Relaxed crystal structures

La2ZnNiO5 (Ima2), relaxed in r2SCAN+U:
{"group": "Ima2", "cell": {"a": 15.621, "b": 5.7, "c": 5.462}, "sites": [["La", "8c", 0.1093, 0.017, 0.494], ["Ni", "4a", 0, 0, 0.0025], ["Zn", "4b", 0.25, 0.9415, 0.9613], ["O", "8c", 0.9863, 0.2558, 0.2471], ["O", "8c", 0.1387, 0.072, 0.03], ["O", "4b", 0.25, 0.8871, 0.5937]]}

Ac2ZnNiO5 (Ima2), relaxed in r2SCAN+U:
{"group": "Ima2", "cell": {"a": 16.182, "b": 5.744, "c": 5.568}, "sites": [["Ac", "8c", 0.1101, 0.0112, 0.497], ["Ni", "4a", 0, 0, 0.0021], ["Zn", "4b", 0.25, 0.9402, 0.965], ["O", "8c", 0.9914, 0.2544, 0.248], ["O", "8c", 0.1386, 0.0558, 0.0219], ["O", "4b", 0.25, 0.8805, 0.6079]]}

La2BeNiO5 (Imma), relaxed in r2SCAN+U:
{"group": "Imma", "cell": {"a": 5.367, "b": 14.39, "c": 5.594}, "sites": [["La", "8h", 0, 0.1217, 0.5014], ["Be", "4e", 0, 0.25, 0.0644], ["Ni", "4a", 0, 0, 0], ["O", "4c", 0.25, 0.25, 0.25], ["O", "8g", 0.25, 0.0166, 0.25], ["O", "8h", 0, 0.1531, 0.9168]]}

La2ZnNiO5 (P2/m), relaxed in r2SCAN+U:
{"group": "P2/m", "cell": {"a": 5.517, "b": 4.027, "c": 10.464, "beta": 89.91}, "sites": [["La", "2m", 0.2831, 0, 0.3731], ["La", "2m", 0.7929, 0, 0.1256], ["Ni", "2n", 0.2762, 0.5, 0.1243], ["Zn", "2n", 0.7714, 0.5, 0.371], ["O", "1b", 0, 0.5, 0], ["O", "1h", 0.5, 0.5, 0.5], ["O", "2m", 0.2896, 0, 0.1061], ["O", "2m", 0.8052, 0, 0.3961], ["O", "2n", 0.1038, 0.5, 0.2913], ["O", "2n", 0.6021, 0.5, 0.203]]}

La2ZnNiO5 (Ima2), relaxed in r2SCAN+U:
{"group": "Ima2", "cell": {"a": 15.935, "b": 5.666, "c": 5.458}, "sites": [["La", "8c", 0.1105, 0.0133, 0.494], ["Zn", "4a", 0, 0, -0.0006], ["Ni", "4b", 0.25, 0.9451, 0.961], ["O", "8c", 0.9846, 0.2554, 0.2443], ["O", "8c", 0.1396, 0.073, 0.0264], ["O", "4b", 0.25, 0.884, 0.5951]]}
